Relaxed structures from a DFT study of Sc in place of Al paired with a vacancy of N at the 180° domain wall on (10-10) in wurtzite AlN

They can include metastable forms and reference structures, such as a clean host or a free molecule. Learned potentials proposed many of the starting structures, and made any amorphous part.

The defect with the wall at one place (Al107N107Sc, charge +1), relaxed in r2SCAN+rVV10:
215
Lattice="9.9454 0 0 0 9.3111 0 -0.0006 1.5534 24.2525" pbc="T T T"
N 2.728 2.241 0.942
Al 4.647 2.242 0.945
N 7.7 2.242 0.941
Al 9.619 2.241 0.942
N 2.728 5.346 0.942
Al 4.647 5.346 0.945
N 7.699 5.346 0.941
Al 9.619 5.346 0.942
N 2.728 8.449 0.942
Al 4.647 8.449 0.945
N 7.7 8.449 0.942
Al 9.619 8.449 0.943
N 0.258 0.69 1.811
Al 2.145 0.69 1.799
N 5.23 0.69 1.815
Al 7.117 0.69 1.799
N 0.258 3.794 1.808
Al 2.145 3.794 1.797
N 5.23 3.794 1.814
Al 7.117 3.794 1.798
N 0.258 6.897 1.811
Al 2.145 6.898 1.799
N 5.23 6.898 1.815
Al 7.117 6.897 1.799
N 2.736 0.69 3.602
Al 4.63 0.69 3.602
N 7.708 0.691 3.603
Al 9.603 0.691 3.597
N 2.737 3.794 3.6
Al 4.63 3.794 3.601
N 7.708 3.794 3.602
Al 9.603 3.794 3.592
N 2.736 6.898 3.602
Al 4.629 6.898 3.602
N 7.708 6.898 3.603
Al 9.603 6.897 3.597
N 0.249 2.245 4.488
Al 2.148 2.244 4.484
N 5.222 2.242 4.498
Al 7.119 2.243 4.485
N 0.249 5.343 4.488
Al 2.147 5.345 4.484
N 5.222 5.346 4.498
Al 7.119 5.345 4.485
N 0.248 8.45 4.49
Al 2.147 8.45 4.485
N 5.221 8.45 4.5
Al 7.119 8.45 4.485
N 2.734 2.244 6.286
Al 4.629 2.245 6.28
N 7.705 2.244 6.29
Al 9.603 2.251 6.267
N 2.734 5.344 6.286
Al 4.629 5.344 6.28
N 7.705 5.344 6.29
Al 9.603 5.338 6.267
N 2.731 8.45 6.289
Al 4.627 8.45 6.281
N 7.706 8.45 6.291
Al 9.605 8.45 6.271
N 0.243 0.702 7.157
Al 2.14 0.695 7.166
N 5.22 0.69 7.188
Al 7.113 0.693 7.161
N 0.245 3.794 7.182
Al 2.143 3.794 7.173
N 5.217 3.794 7.187
Al 7.113 3.794 7.174
N 0.243 6.887 7.157
Al 2.14 6.894 7.166
N 5.22 6.898 7.187
Al 7.112 6.895 7.161
Al 9.612 0.708 8.932
Al 9.612 6.881 8.932
N 2.729 0.699 8.97
Al 4.615 0.708 8.964
N 7.703 0.687 8.987
N 2.727 3.795 8.977
Al 4.624 3.795 8.969
N 7.705 3.794 8.977
Al 9.605 3.795 8.966
N 2.729 6.89 8.97
Al 4.615 6.881 8.963
N 7.703 6.902 8.986
N 0.269 8.45 9.749
Al 7.043 8.45 9.779
Al 2.15 8.45 9.834
N 0.239 2.24 9.873
Al 2.138 2.245 9.865
N 5.216 2.244 9.874
Al 7.105 2.249 9.857
N 0.239 5.349 9.874
Al 2.138 5.344 9.865
N 5.216 5.346 9.874
Al 7.105 5.34 9.857
N 5.187 8.45 9.878
N 2.741 2.248 11.661
N 7.709 2.23 11.655
Al 4.62 2.254 11.666
Al 9.604 2.271 11.673
N 2.741 5.341 11.662
Al 4.62 5.335 11.666
Al 9.604 5.319 11.673
N 7.708 5.359 11.655
N 2.687 8.45 11.665
Al 4.587 8.45 11.674
Sc 9.591 8.45 11.675
N 0.23 3.794 12.546
Al 2.152 3.795 12.54
N 5.218 3.795 12.538
Al 7.129 3.795 12.54
N 5.19 6.906 12.537
N 5.191 9.994 12.537
N 0.255 6.797 12.61
Al 2.169 6.874 12.56
Al 7.078 6.866 12.551
Al 2.169 10.027 12.559
Al 7.079 10.036 12.551
N 0.255 10.102 12.609
Al 0.338 3.795 14.432
N 2.258 3.795 14.412
Al 5.315 3.795 14.426
N 7.238 3.795 14.406
N 2.283 6.899 14.43
Al 5.292 6.9 14.439
N 7.222 6.902 14.405
N 2.283 10.002 14.43
Al 5.292 10 14.439
N 7.222 9.998 14.405
Al 0.367 6.879 14.472
Al 0.367 10.021 14.472
N 4.733 2.247 15.289
Al 7.818 2.246 15.288
Al 2.845 2.251 15.295
N 9.701 2.251 15.31
Al 2.845 5.338 15.295
N 4.733 5.343 15.29
Al 7.818 5.343 15.288
N 9.701 5.338 15.31
Al 2.848 8.45 15.304
N 4.732 8.45 15.298
Al 7.817 8.45 15.286
N 9.706 8.45 15.289
Al 0.356 2.248 17.107
N 2.251 2.245 17.083
Al 5.328 2.244 17.095
N 7.222 2.242 17.074
Al 0.356 5.341 17.107
N 2.251 5.345 17.083
Al 5.328 5.346 17.095
N 7.222 5.348 17.074
Al 0.354 8.45 17.102
N 2.248 8.45 17.085
Al 5.331 8.45 17.099
N 7.226 8.45 17.073
Al 2.839 3.795 17.985
N 4.737 3.795 17.975
Al 7.809 3.795 17.979
N 9.706 3.795 17.986
Al 2.837 6.897 17.983
N 4.736 6.898 17.974
Al 7.811 6.898 17.979
N 9.708 6.898 17.977
Al 2.838 10.003 17.983
N 4.736 10.003 17.974
Al 7.811 10.003 17.979
N 9.708 10.003 17.977
Al 0.35 3.795 19.782
N 2.248 3.795 19.77
Al 5.322 3.795 19.775
N 7.22 3.795 19.765
Al 0.35 6.899 19.777
N 2.248 6.898 19.768
Al 5.322 6.898 19.775
N 7.221 6.899 19.764
Al 0.35 10.002 19.777
N 2.248 10.003 19.768
Al 5.322 10.003 19.775
N 7.221 10.002 19.764
Al 2.84 2.243 20.661
N 4.734 2.243 20.661
Al 7.812 2.243 20.659
N 9.706 2.242 20.663
Al 2.84 5.347 20.661
N 4.734 5.347 20.661
Al 7.812 5.347 20.659
N 9.706 5.348 20.663
Al 2.84 8.45 20.66
N 4.734 8.45 20.66
Al 7.812 8.45 20.658
N 9.707 8.45 20.662
N 7.213 2.243 22.448
N 7.213 5.347 22.448
N 2.24 8.451 22.45
N 7.213 8.451 22.448
Al 0.353 2.243 22.462
N 2.24 2.243 22.45
Al 5.326 2.243 22.461
Al 0.353 5.347 22.462
N 2.24 5.347 22.451
Al 5.326 5.347 22.461
Al 0.353 8.451 22.461
Al 5.326 8.451 22.461
Al 2.824 3.795 23.317
N 4.744 3.795 23.321
Al 7.796 3.795 23.315
N 9.716 3.795 23.32
Al 2.824 6.899 23.316
N 4.744 6.899 23.321
Al 7.796 6.899 23.315
N 9.716 6.899 23.32
Al 2.824 10.002 23.317
N 4.744 10.002 23.321
Al 7.796 10.002 23.316
N 9.716 10.002 23.321

The defect with the wall at one place (Al107N107Sc, charge +1), relaxed in r2SCAN+rVV10:
215
Lattice="9.9454 0 0 0 9.3111 0 -0.0006 1.5534 24.2525" pbc="T T T"
N 2.728 2.241 0.941
Al 4.648 2.242 0.945
N 7.7 2.242 0.941
Al 9.619 2.241 0.943
N 2.729 5.346 0.941
Al 4.648 5.346 0.945
N 7.7 5.346 0.941
Al 9.619 5.346 0.943
N 2.728 8.449 0.942
Al 4.647 8.449 0.945
N 7.7 8.449 0.942
Al 9.62 8.449 0.944
N 0.258 0.69 1.811
Al 2.146 0.69 1.799
N 5.231 0.69 1.815
Al 7.118 0.69 1.8
N 0.259 3.794 1.808
Al 2.146 3.794 1.797
N 5.231 3.794 1.814
Al 7.118 3.794 1.799
N 0.258 6.897 1.812
Al 2.146 6.897 1.799
N 5.231 6.898 1.815
Al 7.118 6.897 1.8
N 2.736 0.69 3.602
Al 4.631 0.69 3.602
N 7.709 0.69 3.604
Al 9.604 0.691 3.598
N 2.737 3.794 3.6
Al 4.631 3.794 3.601
N 7.708 3.794 3.603
Al 9.603 3.794 3.593
N 2.736 6.898 3.602
Al 4.63 6.898 3.602
N 7.709 6.897 3.604
Al 9.604 6.897 3.598
N 0.25 2.245 4.488
Al 2.148 2.243 4.485
N 5.223 2.242 4.498
Al 7.12 2.243 4.487
N 0.249 5.342 4.488
Al 2.148 5.344 4.485
N 5.223 5.346 4.498
Al 7.12 5.345 4.487
N 0.249 8.45 4.491
Al 2.148 8.45 4.486
N 5.222 8.45 4.5
Al 7.12 8.45 4.487
N 2.735 2.244 6.286
Al 4.63 2.244 6.28
N 7.706 2.243 6.292
Al 9.604 2.25 6.267
N 2.735 5.344 6.286
Al 4.63 5.344 6.28
N 7.706 5.345 6.292
Al 9.604 5.338 6.267
N 2.732 8.45 6.289
Al 4.628 8.45 6.282
N 7.707 8.45 6.292
Al 9.606 8.45 6.271
N 0.245 0.702 7.158
Al 2.142 0.695 7.167
N 5.221 0.69 7.188
Al 7.114 0.692 7.165
N 0.246 3.794 7.182
Al 2.145 3.794 7.174
N 5.219 3.794 7.187
Al 7.114 3.794 7.177
N 0.244 6.886 7.158
Al 2.142 6.894 7.167
N 5.221 6.898 7.188
Al 7.114 6.896 7.165
Al 9.61 0.708 8.931
Al 9.61 6.881 8.931
N 2.732 0.7 8.97
Al 4.618 0.706 8.963
N 7.704 0.685 8.989
N 2.728 3.794 8.976
Al 4.624 3.794 8.968
N 7.705 3.794 8.98
Al 9.604 3.794 8.966
N 2.732 6.889 8.969
Al 4.618 6.882 8.963
N 7.703 6.903 8.989
N 0.273 8.45 9.747
Al 2.156 8.45 9.836
Al 7.053 8.45 9.805
N 0.239 2.24 9.875
Al 2.14 2.245 9.867
N 5.218 2.244 9.874
Al 7.109 2.248 9.864
N 0.239 5.348 9.875
Al 2.14 5.343 9.867
N 5.218 5.345 9.874
Al 7.109 5.341 9.864
N 5.19 8.45 9.88
N 7.701 2.229 11.663
N 2.733 2.25 11.662
Al 4.62 2.255 11.659
Al 9.61 2.27 11.671
N 2.733 5.339 11.662
Al 4.62 5.334 11.659
Al 9.61 5.319 11.67
N 7.701 5.36 11.663
N 2.679 8.45 11.666
Al 4.59 8.45 11.668
Sc 9.602 8.45 11.668
N 0.241 3.794 12.572
Al 2.137 3.795 12.565
N 5.221 3.794 12.563
Al 7.109 3.794 12.567
N 0.274 6.796 12.631
Al 2.156 6.871 12.579
N 5.19 6.903 12.562
Al 7.053 6.854 12.588
Al 2.156 10.028 12.579
N 5.19 9.997 12.562
Al 7.053 10.047 12.588
N 0.274 10.104 12.632
N 7.715 3.795 14.347
N 7.712 6.906 14.338
N 7.712 9.995 14.338
N 2.736 3.795 14.355
Al 4.624 3.795 14.37
Al 9.605 3.795 14.38
N 2.741 6.896 14.367
Al 4.619 6.898 14.389
Al 9.609 6.877 14.408
N 2.741 10.004 14.367
Al 4.619 10.002 14.389
Al 9.608 10.023 14.409
Al 2.153 2.248 15.241
N 5.217 2.243 15.224
Al 7.131 2.25 15.233
Al 2.153 5.342 15.241
N 5.217 5.346 15.224
Al 7.131 5.34 15.232
N 0.232 8.45 15.234
Al 2.155 8.45 15.236
N 5.215 8.45 15.228
Al 7.128 8.45 15.234
N 0.231 2.255 15.26
N 0.232 5.334 15.26
Al 0.344 2.248 17.137
N 2.264 2.244 17.109
Al 5.313 2.243 17.116
N 7.235 2.242 17.097
Al 0.344 5.342 17.137
N 2.264 5.346 17.109
Al 5.313 5.347 17.116
N 7.235 5.348 17.097
Al 0.341 8.45 17.126
N 2.259 8.45 17.104
Al 5.315 8.45 17.119
N 7.237 8.45 17.098
Al 2.846 3.795 17.978
N 4.733 3.795 17.975
Al 7.816 3.795 17.974
N 9.701 3.795 17.992
Al 2.843 6.899 17.975
N 4.731 6.899 17.974
Al 7.816 6.898 17.973
N 9.703 6.899 17.982
Al 2.843 10.002 17.975
N 4.731 10.002 17.974
Al 7.816 10.003 17.973
N 9.702 10.002 17.982
Al 0.355 3.795 19.788
N 2.251 3.795 19.768
Al 5.327 3.795 19.778
N 7.222 3.795 19.764
Al 0.354 6.899 19.783
N 2.25 6.899 19.766
Al 5.326 6.899 19.778
N 7.222 6.899 19.763
Al 0.354 10.002 19.783
N 2.25 10.002 19.766
Al 5.326 10.003 19.778
N 7.222 10.002 19.763
Al 2.84 2.243 20.659
N 4.736 2.243 20.659
Al 7.812 2.243 20.657
N 9.708 2.242 20.664
Al 2.84 5.347 20.659
N 4.736 5.347 20.659
Al 7.812 5.347 20.657
N 9.708 5.348 20.664
Al 2.84 8.451 20.658
N 4.736 8.451 20.659
Al 7.812 8.451 20.657
N 9.708 8.451 20.662
N 2.242 2.243 22.449
N 7.214 2.243 22.448
N 2.242 5.347 22.45
N 7.214 5.347 22.448
N 2.242 8.451 22.449
N 7.214 8.451 22.448
Al 0.355 2.243 22.464
Al 5.327 2.243 22.461
Al 0.355 5.348 22.464
Al 5.327 5.347 22.461
Al 0.354 8.451 22.463
Al 5.327 8.451 22.461
Al 2.825 3.795 23.316
N 4.745 3.795 23.32
Al 7.797 3.795 23.315
N 9.717 3.795 23.32
Al 2.826 6.899 23.316
N 4.745 6.899 23.321
Al 7.797 6.899 23.315
N 9.717 6.899 23.321
Al 2.826 10.002 23.316
N 4.745 10.002 23.321
Al 7.797 10.002 23.316
N 9.717 10.002 23.322
